Relaxed point defects in Bi2Ti4O11 (C2/m)

Each is one defect in a periodic cell, named by the atoms that it adds and removes. Nearby atoms may have rearranged, and its site needn't be the most stable one. Unless it was free, the lattice is the bulk crystal's, which may come from another functional.

O in place of one Ti atom (Bi10O56Ti19, charge -2), loosely relaxed in r2SCAN:
85
Lattice="-6.9028 0 7.4618 -7.821 0 -7.4557 -7.3619 -9.4413 0.003" pbc="T T T"
O -12.483 -5.661 -7.034
Ti -6.741 -0.011 -5.959
O -13.994 -7.563 -5.596
O -8.593 -0.42 -5.156
O -11.065 -3.825 -4.971
O -11.096 -7.444 -4.947
O -8.428 -3.689 -4.844
O -5.571 -0.002 -4.292
O -13.017 -5.657 -4.14
Ti -12.803 -3.749 -3.959
Ti -12.816 -7.549 -3.939
O -8.89 -0.432 -3.76
Ti -9.77 -7.558 -3.527
Ti -9.7 -3.775 -3.516
O -9.448 -1.71 -3.277
O -16.908 -7.495 -3.155
O -9.653 -5.614 -3.227
O -14.13 -7.722 -2.602
O -14.078 -3.671 -2.584
O -6.698 -1.752 -2.553
O -11.443 -3.533 -2.506
O -11.524 -7.566 -2.446
O -4.138 -1.834 -2.438
O -11.654 -0.016 -2.374
O -8.672 -3.726 -1.858
O -8.693 -7.513 -1.808
O -15.96 -5.635 -1.804
Ti -15.687 -7.609 -1.691
Ti -8.294 -5.641 -1.597
Ti -15.629 -3.753 -1.622
Ti -8.198 -1.819 -1.571
O -15.884 -9.437 -1.102
Bi -19.529 -7.543 -1.079
Bi -12.172 -1.965 -1.062
Bi -4.81 -0.06 -1.057
Bi -12.11 -5.766 -0.996
Bi -4.794 -3.796 -1.004
O -10.095 -9.416 -0.353
O -17.494 -7.516 -0.377
O -10.066 -5.629 -0.392
O -10.14 -1.909 -0.363
O -14.74 -7.229 0.004
O -7.361 -5.597 0
O -14.729 -3.761 0.02
O -7.392 -2.24 0.036
O -4.681 -1.921 0.339
O -19.351 -9.388 0.396
O -12 -7.487 0.398
O -11.998 -3.855 0.404
Bi -9.819 -0.011 0.829
Bi -17.308 -5.642 1.051
Bi -9.934 -3.875 1.095
Bi -2.616 -1.805 1.109
Bi -9.987 -7.716 1.228
O -13.588 -9.431 1.521
Ti -13.884 -7.55 1.549
Ti -13.811 -3.777 1.603
Ti -6.486 -1.857 1.613
Ti -6.512 -5.638 1.651
O -13.312 -1.91 1.747
O -6.044 -3.784 1.842
O -13.449 -5.642 1.863
O -3.462 -0.03 2.213
O -10.626 -5.609 2.509
O -10.594 -1.989 2.528
O -15.366 -7.554 2.635
O -8.026 -5.59 2.607
O -7.978 -1.851 2.653
O -12.45 -7.574 3.187
O -5.129 -1.847 3.15
O -12.534 -3.765 3.312
Ti -12.377 -5.688 3.508
Ti -12.303 -1.904 3.499
Ti -12.189 -9.435 3.567
Ti -9.292 -5.714 4.027
Ti -9.292 -1.893 3.967
O -16.572 -9.419 4.268
O -9.157 -3.748 4.303
O -13.782 -9.422 4.693
O -13.68 -5.701 4.847
O -11.05 -5.715 5.018
O -8.224 -1.856 5.71
Ti -15.157 -9.408 5.787
O -9.65 -3.833 7.071
O -14.2 -9.384 7.433

O in place of one Ti atom (Bi10O56Ti19, charge -4), loosely relaxed in r2SCAN:
85
Lattice="-6.9028 0 7.4618 -7.821 0 -7.4557 -7.3619 -9.4413 0.003" pbc="T T T"
O -12.42 -5.543 -7.007
Bi -10.321 -1.812 -6.219
Ti -14.277 -9.409 -5.952
O -13.814 -7.517 -5.782
O -15.965 -9.234 -5.534
O -11.036 -7.438 -4.965
O -8.502 -4.045 -4.954
O -11.072 -3.697 -4.957
O -12.961 -9.413 -4.34
O -13.016 -5.666 -4.214
Ti -12.774 -7.546 -3.982
Ti -12.824 -3.75 -3.926
O -9.116 -1.912 -3.858
Ti -9.724 -7.527 -3.542
Ti -9.763 -3.742 -3.45
O -16.935 -7.503 -3.21
O -9.623 -5.652 -3.178
O -14.162 -7.685 -2.688
O -10.018 -1.857 -2.724
O -14.148 -3.735 -2.641
O -11.534 -7.527 -2.473
O -11.524 -3.924 -2.478
O -4.147 -1.922 -2.453
O -6.7 -1.623 -2.547
O -19.2 -9.321 -2.312
O -8.521 -3.746 -1.918
Ti -15.703 -7.6 -1.759
O -8.677 -7.537 -1.77
O -15.995 -5.641 -1.787
Ti -8.291 -5.662 -1.596
Ti -15.646 -3.74 -1.609
Ti -8.265 -1.809 -1.636
O -15.978 -9.419 -1.228
Bi -12.019 -9.321 -1.012
Bi -4.765 -3.646 -0.951
Bi -19.579 -7.45 -0.949
Bi -12.083 -5.59 -0.949
Bi -12.162 -1.73 -0.939
O -17.49 -7.468 -0.354
O -10.031 -5.527 -0.385
O -14.264 -0.109 -0.357
O -9.961 -9.369 -0.275
O -10.074 -1.913 -0.265
O -14.75 -7.332 -0.014
O -7.299 -5.599 -0.032
O -14.671 -3.737 -0.03
O -7.355 -2.105 -0.008
O -11.987 -7.573 0.374
O -4.587 -1.894 0.415
O -11.836 -0.011 0.404
O -11.967 -3.766 0.469
Bi -17.071 -9.403 0.845
Bi -17.251 -5.595 1.042
Bi -9.9 -3.81 1.138
Bi -9.918 -7.823 1.464
Ti -13.82 -7.54 1.501
O -13.53 -9.432 1.616
Ti -6.49 -5.63 1.647
Ti -13.869 -3.801 1.648
Ti -6.492 -1.854 1.604
O -13.345 -5.664 1.78
O -6.079 -3.756 1.833
O -13.53 -1.878 1.832
O -3.417 -0.139 2.327
O -10.643 -1.959 2.531
O -15.302 -7.53 2.645
O -8.01 -5.665 2.6
O -10.619 -5.449 2.577
O -8.019 -1.837 2.613
O -12.318 -7.55 3.106
O -5.166 -1.865 3.246
O -12.648 -3.741 3.334
Ti -12.362 -5.669 3.526
Ti -12.369 -1.863 3.518
Ti -12.296 -9.411 3.565
Ti -9.317 -5.679 4.031
Ti -9.33 -1.867 3.954
O -16.659 -9.415 4.293
O -9.139 -3.743 4.28
O -13.941 -9.346 4.457
O -13.681 -5.805 4.806
O -11.062 -5.732 5.035
O -8.212 -1.845 5.666
Ti -15.121 -9.417 5.778
O -9.597 -3.787 7.066

O in place of one Ti atom (Bi10O56Ti19, charge -6), loosely relaxed in r2SCAN:
85
Lattice="-6.9028 0 7.4618 -7.821 0 -7.4557 -7.3619 -9.4413 0.003" pbc="T T T"
O -12.459 -5.518 -7.009
Ti -14.093 -9.398 -6.08
O -13.719 -7.524 -5.827
O -15.808 -9.054 -5.506
Bi -9.583 -1.401 -5.139
O -11.127 -3.96 -4.91
O -8.549 -3.759 -4.835
O -5.588 -0.023 -4.343
O -13.099 -5.708 -4.184
Ti -12.768 -7.561 -3.95
Ti -12.871 -3.754 -3.952
Ti -5.931 -1.804 -3.745
Ti -9.774 -7.616 -3.578
O -7.873 -1.392 -3.605
Ti -9.856 -3.931 -3.427
O -16.926 -7.548 -3.203
O -9.566 -5.732 -3.219
O -10.129 -1.975 -3.005
O -14.176 -7.761 -2.703
O -14.16 -3.719 -2.617
O -11.541 -7.429 -2.504
O -4.153 -1.851 -2.454
O -19.156 -9.227 -2.406
O -11.57 -4.019 -2.447
O -15.983 -5.664 -1.872
O -8.609 -3.764 -1.906
O -6.439 -1.875 -1.923
Ti -15.708 -7.609 -1.762
O -8.647 -7.557 -1.799
Ti -8.362 -1.805 -1.775
Ti -8.296 -5.696 -1.591
Ti -15.724 -3.722 -1.637
Bi -11.987 -1.754 -1.377
O -16.028 -9.435 -1.245
Bi -19.56 -7.429 -0.999
Bi -12.189 -5.69 -0.97
Bi -4.774 -3.592 -1.036
Bi -4.619 -0.165 -0.901
O -10.111 -5.586 -0.451
O -17.495 -7.463 -0.373
O -10.082 -1.947 -0.415
O -14.295 -0.031 -0.381
O -9.918 -9.369 -0.302
O -14.717 -7.341 -0.045
O -7.364 -5.666 0
O -14.782 -3.881 0
O -7.65 -2.064 0.166
O -11.846 -0.059 0.291
O -11.99 -7.504 0.443
O -12.066 -3.801 0.449
O -4.808 -1.946 0.381
Bi -17.121 -9.415 0.802
Bi -17.284 -5.448 1.015
Bi -9.882 -7.667 1.138
Bi -10.01 -3.753 1.09
Ti -13.842 -7.538 1.514
Ti -6.549 -1.881 1.524
O -13.469 -9.437 1.633
Ti -6.478 -5.666 1.642
Ti -13.88 -3.757 1.569
O -13.609 -1.857 1.708
O -13.498 -5.618 1.844
O -6.147 -3.769 1.878
O -10.685 -9.274 2.393
O -10.622 -2.004 2.447
O -17.961 -7.545 2.486
O -10.676 -5.487 2.532
O -15.344 -7.613 2.595
O -8.022 -5.732 2.579
O -7.937 -1.82 2.76
O -12.527 -7.49 3.16
O -12.7 -3.672 3.347
O -4.987 -1.869 3.31
Ti -12.322 -9.363 3.462
Ti -12.396 -5.622 3.504
Ti -9.397 -1.904 3.861
Ti -9.322 -5.751 3.989
O -16.676 -9.438 4.283
O -9.206 -3.776 4.257
O -13.921 -9.418 4.453
O -13.667 -5.705 4.869
O -11.066 -5.817 4.97
O -8.222 -1.874 5.649
Ti -7.778 -0.025 5.761
O -9.6 -3.829 7.003

O in place of one Ti atom (Bi10O56Ti19, charge +1, atomic moments summing to 0.9 μB), loosely relaxed in r2SCAN:
85
Lattice="-6.9028 0 7.4618 -7.821 0 -7.4557 -7.3619 -9.4413 0.003" pbc="T T T"
O -12.482 -5.633 -7.014
O -15.766 -9.437 -6.194
Ti -13.84 -9.433 -5.9
O -13.866 -7.545 -5.613
O -11.059 -7.435 -4.963
O -11.071 -3.773 -4.977
O -8.46 -3.507 -4.795
O -12.815 -9.437 -4.292
O -13.03 -5.644 -4.11
Ti -12.785 -3.751 -3.979
O -9.612 -0.616 -3.974
Ti -12.787 -7.518 -3.885
Ti -9.767 -7.569 -3.556
Ti -9.747 -3.856 -3.522
O -9.562 -5.65 -3.311
O -16.898 -7.542 -3.136
O -9.787 -1.667 -3.108
O -6.872 -1.668 -2.692
O -14.123 -7.773 -2.611
O -11.445 -3.708 -2.455
O -14.027 -3.64 -2.527
O -19.089 -9.4 -2.353
O -11.508 -7.484 -2.439
O -4.196 -1.901 -2.429
O -8.667 -3.734 -1.887
O -8.745 -7.513 -1.777
O -15.918 -5.655 -1.826
Ti -15.673 -7.635 -1.691
Ti -15.59 -3.785 -1.651
Ti -8.255 -5.644 -1.607
Ti -8.214 -1.844 -1.497
Bi -12.155 -2.026 -1.059
O -8.564 -0.011 -1.111
Bi -12.182 -5.717 -1.038
Bi -4.858 -3.803 -0.971
Bi -4.824 -0.042 -0.885
O -17.492 -7.49 -0.368
O -10.08 -5.666 -0.372
O -10.119 -9.402 -0.281
O -10.094 -1.954 -0.343
O -14.729 -7.302 0.02
O -7.355 -5.625 -0.001
O -7.235 -2.184 -0.012
O -14.79 -3.742 0.065
O -19.296 -9.426 0.337
O -12.008 -7.459 0.395
O -12.021 -3.828 0.432
O -4.562 -1.968 0.377
Bi -17.141 -9.423 0.843
Bi -2.405 -2.056 0.822
Bi -17.293 -5.716 1.034
Bi -9.93 -7.374 1.079
Bi -9.953 -3.766 1.156
Ti -13.848 -7.553 1.56
Ti -13.852 -3.756 1.646
O -5.991 -0.007 1.56
Ti -6.501 -5.667 1.669
Ti -6.466 -1.859 1.683
O -13.355 -1.883 1.797
O -13.519 -5.645 1.909
O -6.091 -3.781 1.881
O -10.629 -5.613 2.49
O -10.611 -2.039 2.528
O -8.054 -5.723 2.57
O -8.004 -1.753 2.616
O -15.321 -7.706 2.655
O -2.879 -0.405 2.702
O -12.373 -7.613 3.162
O -5.167 -1.842 3.223
O -12.566 -3.787 3.341
Ti -12.364 -5.697 3.499
Ti -12.361 -1.931 3.573
Ti -12.385 -9.432 3.704
Ti -9.277 -5.766 4.045
Ti -9.354 -1.944 3.963
O -9.066 -3.764 4.233
O -9.275 -0.006 4.309
O -13.859 -9.42 4.805
O -13.643 -5.791 4.864
O -11.033 -5.713 5.015
Ti -15.375 -9.411 5.786
O -8.323 -1.884 5.795
Bi -11.729 -7.47 6.361
O -9.659 -3.886 7.018
O -14.192 -9.401 7.411

O in place of one Ti atom (Bi10O56Ti19, charge -1, atomic moments summing to 0.9 μB), loosely relaxed in r2SCAN:
85
Lattice="-6.9028 0 7.4618 -7.821 0 -7.4557 -7.3619 -9.4413 0.003" pbc="T T T"
O -12.491 -5.657 -7.041
Ti -13.997 -9.427 -6.021
O -13.972 -7.551 -5.603
O -8.591 -0.359 -5.097
O -11.098 -7.464 -4.957
O -11.077 -3.789 -5.003
O -8.441 -3.593 -4.822
O -12.936 -9.44 -4.28
O -12.998 -5.65 -4.138
Ti -12.809 -3.752 -3.968
Ti -12.815 -7.55 -3.935
O -8.632 -0.526 -3.766
Ti -9.786 -7.605 -3.53
Ti -9.725 -3.854 -3.533
O -9.662 -5.637 -3.275
O -9.466 -1.516 -3.33
O -16.903 -7.531 -3.151
O -14.129 -7.716 -2.599
O -14.039 -3.672 -2.547
O -11.409 -3.46 -2.543
O -6.715 -1.766 -2.53
O -11.527 -7.556 -2.439
O -4.147 -1.844 -2.428
O -11.642 -0.003 -2.37
O -8.68 -3.71 -1.922
O -8.697 -7.506 -1.821
O -15.967 -5.641 -1.818
Ti -15.679 -7.619 -1.676
Ti -8.3 -5.65 -1.585
Ti -15.626 -3.757 -1.632
Ti -8.184 -1.87 -1.457
Bi -12.161 -1.989 -1.07
O -8.472 -0.008 -1.07
Bi -12.131 -5.779 -1.005
Bi -4.821 -3.802 -1.018
Bi -4.832 -0.067 -1.018
O -10.114 -9.414 -0.358
O -17.493 -7.515 -0.377
O -10.072 -5.605 -0.417
O -10.115 -1.913 -0.369
O -7.329 -9.367 0.002
O -14.74 -7.197 0
O -7.369 -5.575 -0.002
O -14.765 -3.776 0.035
O -7.358 -2.314 0.063
O -4.678 -1.952 0.341
O -19.322 -9.386 0.392
O -12.012 -7.467 0.394
O -12.025 -3.841 0.41
Bi -9.786 -0.016 0.848
Bi -17.305 -5.672 1.028
Bi -9.961 -3.899 1.13
Bi -2.619 -1.883 1.066
Bi -10.006 -7.745 1.209
O -13.581 -9.429 1.448
Ti -13.896 -7.544 1.55
Ti -13.831 -3.758 1.606
Ti -6.515 -5.639 1.655
Ti -6.475 -1.835 1.667
O -13.359 -1.877 1.761
O -13.499 -5.628 1.882
O -6.068 -3.782 1.878
O -3.439 -0.048 2.227
O -10.639 -5.615 2.502
O -10.609 -1.975 2.532
O -15.381 -7.608 2.618
O -8.035 -5.627 2.602
O -7.998 -1.794 2.637
O -12.47 -7.578 3.178
O -5.157 -1.827 3.158
O -12.536 -3.758 3.299
Ti -12.399 -5.676 3.495
Ti -12.325 -1.894 3.524
Ti -12.17 -9.421 3.577
Ti -9.29 -5.749 4.031
Ti -9.315 -1.909 3.972
O -16.583 -9.434 4.288
O -9.139 -3.756 4.275
O -13.775 -9.42 4.724
O -13.681 -5.694 4.851
O -11.052 -5.726 5.011
O -8.225 -1.866 5.71
Ti -15.164 -9.415 5.8
Bi -11.71 -7.505 6.335
O -9.658 -3.828 7.059

O in place of one Bi atom (Bi9O56Ti20, charge +1), loosely relaxed in r2SCAN:
85
Lattice="-6.9028 0 7.4618 -7.821 0 -7.4557 -7.3619 -9.4413 0.003" pbc="T T T"
O -12.47 -5.605 -7.092
O -13.835 -7.581 -5.673
Ti -7.013 -0.004 -5.737
O -11.048 -3.95 -4.962
O -15.884 -9.437 -4.857
O -11.025 -7.266 -4.903
O -8.449 -3.874 -4.872
O -5.547 0.001 -4.281
O -13.046 -5.675 -4.198
Ti -12.682 -7.557 -4.036
Ti -12.837 -3.795 -3.974
Ti -9.702 -7.594 -3.538
Ti -9.679 -3.786 -3.499
Ti -9.804 -0.011 -3.394
O -9.544 -1.918 -3.268
O -16.96 -7.58 -3.168
O -9.651 -5.675 -3.093
O -14.021 -7.564 -2.631
O -14.112 -3.767 -2.616
O -6.707 -1.873 -2.625
O -11.487 -3.685 -2.468
O -11.49 -0.215 -2.499
O -11.452 -7.654 -2.443
O -4.115 -1.803 -2.428
O -8.541 -3.81 -1.86
O -8.615 -7.594 -1.818
O -8.603 -0.016 -1.832
Ti -15.484 -7.582 -1.682
O -16.063 -5.714 -1.705
Ti -8.361 -5.681 -1.597
Ti -15.626 -3.778 -1.599
Ti -8.219 -1.886 -1.596
Bi -12.099 -9.35 -1.069
Bi -12.016 -2.004 -1.129
Bi -12.032 -5.689 -0.975
Bi -4.743 -3.543 -1.042
O -10.006 -2.028 -0.471
O -17.671 -7.85 -0.408
O -9.973 -5.692 -0.328
O -2.67 -0.006 -0.332
O -21.956 -9.414 -0.004
O -14.687 -7.553 -0.016
O -7.255 -5.929 -0.023
O -14.689 -3.8 0
O -7.292 -2.034 -0.016
O -19.168 -9.285 0.295
O -17.913 -8.896 0.374
O -11.942 -7.514 0.405
O -11.942 -3.798 0.405
O -4.625 -1.868 0.423
Bi -17.326 -5.528 1.101
Bi -9.849 -3.535 1.103
Bi -2.581 -1.751 1.089
Bi -9.902 -7.481 1.186
Ti -13.835 -7.573 1.606
Ti -13.806 -3.781 1.602
Ti -6.469 -1.893 1.628
Ti -6.524 -5.677 1.724
O -13.377 -5.667 1.756
O -6.09 -3.811 1.805
O -13.415 -1.881 1.794
O -6.105 -0.011 1.805
O -10.606 -9.392 2.471
O -10.61 -5.724 2.54
O -8.053 -5.705 2.637
O -10.601 -2.096 2.569
O -7.978 -2.01 2.63
O -15.289 -7.431 2.658
O -12.483 -7.577 3.225
O -5.077 -1.92 3.155
O -12.551 -3.798 3.265
Ti -12.345 -5.662 3.438
Ti -12.326 -1.885 3.484
Ti -4.99 -0.009 3.499
Ti -9.271 -1.869 3.952
Ti -9.349 -5.674 4.076
O -9.107 -0.018 4.236
O -9.184 -3.81 4.339
O -6.292 -0.042 4.81
O -13.609 -5.792 4.911
O -11.086 -5.709 5.027
O -8.179 -1.897 5.679
Ti -7.774 -0.023 5.869
Bi -12.359 -7.049 6.352
O -9.601 -3.688 7.13

O in place of one Bi atom (Bi9O56Ti20, charge -1, atomic moments summing to 1.7 μB), loosely relaxed in r2SCAN:
85
Lattice="-6.9028 0 7.4618 -7.821 0 -7.4557 -7.3619 -9.4413 0.003" pbc="T T T"
O -12.447 -5.627 -7.057
O -13.844 -7.577 -5.691
Ti -7.031 0 -5.742
O -11.07 -3.785 -4.951
O -11.082 -7.281 -4.882
O -8.453 -3.763 -4.869
O -15.88 -9.435 -4.837
O -12.916 -9.439 -4.285
O -13.056 -5.649 -4.173
Ti -12.815 -3.789 -4.016
Ti -12.82 -7.555 -3.939
Ti -9.769 -7.579 -3.53
Ti -9.692 -3.799 -3.499
Ti -17.21 -9.438 -3.408
O -17.019 -7.548 -3.207
O -9.614 -5.673 -3.168
O -9.651 -1.895 -3.217
O -14.149 -7.619 -2.652
O -6.787 -1.827 -2.656
O -14.049 -3.623 -2.587
O -11.484 -3.798 -2.456
O -11.543 -0.011 -2.467
O -11.518 -7.616 -2.422
O -4.156 -1.828 -2.428
O -15.888 -5.632 -1.906
O -8.532 -3.808 -1.901
O -8.68 -7.576 -1.783
O -8.701 0.001 -1.788
Ti -15.655 -7.557 -1.583
Ti -8.237 -5.701 -1.644
Ti -15.601 -3.737 -1.645
Ti -8.293 -1.879 -1.59
Bi -12.081 -2.161 -1.149
Bi -12.113 -9.435 -1.027
Bi -12.105 -5.763 -0.997
Bi -4.741 -3.668 -1.011
O -17.411 -7.301 -0.496
O -10.05 -2.132 -0.504
O -10.061 -5.683 -0.365
O -2.698 -0.003 -0.328
O -14.682 -7.448 -0.022
O -7.345 -5.695 -0.004
O -14.708 -3.75 -0.004
O -7.324 -1.995 -0.025
O -14.574 -0.003 -0.02
O -11.968 -7.541 0.413
O -11.992 -3.809 0.401
O -4.61 -1.905 0.413
O -11.525 -0.012 0.593
O -17.745 -9.415 1.047
Bi -9.92 -7.507 1.113
Bi -17.241 -5.765 1.079
Bi -9.885 -3.657 1.074
Bi -2.564 -1.911 1.109
Ti -13.854 -7.566 1.625
Ti -6.462 -5.683 1.599
Ti -13.825 -3.759 1.601
Ti -6.492 -1.879 1.619
O -6.092 -0.001 1.745
O -13.43 -5.654 1.782
O -6.072 -3.79 1.785
O -13.399 -1.865 1.775
O -10.612 -9.438 2.478
O -10.612 -5.671 2.504
O -15.34 -7.505 2.636
O -7.998 -5.692 2.585
O -10.623 -2.139 2.568
O -7.98 -1.937 2.63
O -12.479 -7.562 3.171
O -5.112 -1.879 3.167
O -12.583 -3.79 3.274
Ti -12.36 -5.657 3.44
Ti -12.362 -1.887 3.519
Ti -4.998 -0.002 3.497
Ti -9.312 -1.854 3.925
Ti -9.237 -5.639 3.957
O -16.545 -9.44 4.256
O -9.158 -3.77 4.286
O -6.359 -0.001 4.75
O -13.59 -5.81 4.87
O -11.025 -5.641 4.999
O -8.22 -1.864 5.669
Ti -7.775 -0.001 5.867
Bi -11.618 -7.272 6.317
O -9.601 -3.748 7.092

O in place of one Bi atom (Bi9O56Ti20, charge -3), loosely relaxed in r2SCAN:
85
Lattice="-6.9028 0 7.4618 -7.821 0 -7.4557 -7.3619 -9.4413 0.003" pbc="T T T"
O -12.427 -5.683 -7.09
Ti -14.188 -9.424 -5.949
O -13.826 -7.549 -5.616
O -11.034 -3.748 -4.95
O -11.046 -7.323 -4.862
O -8.45 -3.889 -4.866
O -15.661 -9.27 -4.702
O -12.963 -5.636 -4.182
O -5.526 0.001 -4.197
Ti -12.747 -3.788 -3.957
Ti -12.813 -7.563 -3.909
Ti -9.764 -7.575 -3.509
Ti -9.696 -3.785 -3.473
Ti -9.628 -0.002 -3.549
O -9.525 -1.897 -3.259
O -9.586 -5.686 -3.144
O -17.181 -7.53 -3.035
O -14.142 -7.545 -2.625
O -14.045 -3.661 -2.597
O -6.725 -1.873 -2.612
O -11.439 -3.79 -2.451
O -11.443 -0.156 -2.491
O -11.51 -7.63 -2.403
O -4.137 -1.857 -2.433
O -15.915 -5.64 -1.859
O -8.499 -3.807 -1.895
O -15.967 -9.436 -1.793
O -8.67 -7.575 -1.713
Ti -8.19 -5.694 -1.649
Ti -15.574 -3.754 -1.638
Ti -8.25 -1.871 -1.559
Ti -15.623 -7.564 -1.511
Bi -19.12 -7.4 -1.378
Bi -12.227 -9.427 -1.052
Bi -12.09 -5.652 -0.962
Bi -4.768 -3.738 -1.012
Bi -11.986 -1.931 -1.013
O -9.948 -2.115 -0.481
O -10.046 -5.637 -0.363
O -2.838 -0.013 -0.415
O -17.28 -7.41 -0.342
O -20.2 -9.105 -0.179
O -14.609 -7.502 0.018
O -7.343 -5.634 0.02
O -14.685 -3.787 -0.001
O -7.268 -1.956 -0.003
O -0.442 -0.108 0.214
O -11.95 -7.545 0.401
O -4.612 -1.886 0.411
O -11.944 -3.796 0.454
O -11.8 -0.275 0.658
Bi -9.868 -7.642 0.991
Bi -2.534 -1.89 0.984
Bi -17.284 -5.764 1.132
Bi -9.852 -3.696 1.078
Ti -6.396 -5.684 1.588
Ti -13.831 -3.771 1.634
Ti -6.433 -1.879 1.646
Ti -13.796 -7.572 1.679
O -13.388 -9.435 1.809
O -13.363 -5.676 1.792
O -6.04 -3.787 1.81
O -13.522 -1.89 1.851
O -10.51 -9.409 2.453
O -10.554 -5.689 2.488
O -7.927 -5.762 2.626
O -10.605 -2.125 2.558
O -7.937 -1.878 2.638
O -15.284 -7.505 2.69
O -5.079 -1.874 3.196
O -12.402 -7.566 3.251
O -12.57 -3.786 3.253
Ti -12.281 -5.624 3.447
Ti -12.351 -1.863 3.523
Ti -4.935 -0.022 3.565
Ti -9.199 -5.626 3.935
Ti -9.306 -1.86 3.904
O -9.032 -3.756 4.21
O -9.13 -0.001 4.27
O -13.557 -5.793 4.868
O -10.965 -5.396 4.949
O -6.279 0 4.879
O -8.225 -1.885 5.691
Ti -7.809 -0.021 5.877
O -9.616 -3.748 7.071

O in place of one Bi atom (Bi9O56Ti20, charge -5), loosely relaxed in r2SCAN:
85
Lattice="-6.9028 0 7.4618 -7.821 0 -7.4557 -7.3619 -9.4413 0.003" pbc="T T T"
O -12.409 -5.67 -7.071
Bi -10.428 -1.942 -6.27
Ti -14.189 -9.438 -5.852
O -13.887 -7.542 -5.708
O -11.132 -7.235 -4.98
O -11.07 -3.819 -4.998
O -8.471 -3.79 -4.911
O -15.756 -9.44 -4.808
O -12.885 -9.438 -4.253
O -13.102 -5.629 -4.222
Ti -12.851 -7.505 -3.951
Ti -12.796 -3.789 -3.971
Ti -17.069 -9.437 -3.522
Ti -9.743 -3.881 -3.485
O -17.032 -7.54 -3.231
O -9.59 -5.691 -3.249
O -9.665 -1.902 -3.237
O -14.196 -7.571 -2.697
O -14.112 -3.684 -2.666
O -6.83 -1.87 -2.7
O -11.553 -7.443 -2.525
O -11.498 -3.91 -2.514
O -2.742 -0.002 -2.549
O -11.51 -0.002 -2.437
O -8.634 -7.621 -1.934
O -15.968 -5.62 -1.877
O -8.61 -3.817 -1.873
O -16.016 -9.44 -1.83
Ti -8.302 -5.758 -1.722
Ti -15.659 -3.683 -1.714
Ti -15.692 -7.553 -1.604
Ti -8.322 -1.885 -1.613
Bi -11.881 -9.439 -1.178
Bi -19.43 -7.655 -0.97
Bi -12.111 -5.646 -1.009
Bi -4.741 -3.786 -1.014
Bi -12.072 -1.774 -0.97
O -17.392 -7.435 -0.461
O -10.032 -1.999 -0.466
O -10.063 -5.739 -0.415
O -9.98 -9.44 -0.125
O -14.684 -7.465 -0.056
O -7.354 -5.718 -0.069
O -14.715 -3.717 -0.067
O -7.321 -1.975 -0.058
O -0.048 -0.007 0.047
O -19.521 -9.437 0.321
O -11.952 -7.578 0.374
O -11.949 -3.773 0.39
O -4.591 -1.865 0.37
Bi -9.879 -3.64 1.045
Bi -17.245 -5.788 1.053
Bi -9.966 -7.486 1.187
Ti -13.834 -7.546 1.588
Ti -6.495 -5.647 1.555
Ti -13.858 -3.795 1.562
Ti -6.47 -1.898 1.584
O -13.362 -5.653 1.694
O -5.997 -3.789 1.691
O -13.425 -1.897 1.749
O -6.149 0 1.838
O -10.603 -9.437 2.514
O -10.613 -5.624 2.458
O -8.012 -5.65 2.549
O -10.675 -2.198 2.477
O -15.251 -7.316 2.633
O -7.886 -2.128 2.63
O -9.208 -0.001 2.698
O -12.431 -7.555 3.159
O -12.642 -3.81 3.234
O -5.063 -1.884 3.155
Ti -12.339 -5.656 3.488
Ti -12.387 -1.934 3.499
Ti -5.041 -0.002 3.529
Ti -16.724 -7.882 3.714
Ti -9.357 -1.564 3.717
Ti -9.285 -5.554 3.968
O -9.137 -3.748 4.211
O -13.693 -9.439 4.821
O -13.656 -5.754 4.792
O -11.042 -5.534 4.943
O -11.091 -2 4.931
O -8.176 -1.821 5.513
Ti -7.863 -0.001 5.957
O -9.599 -3.695 7.045
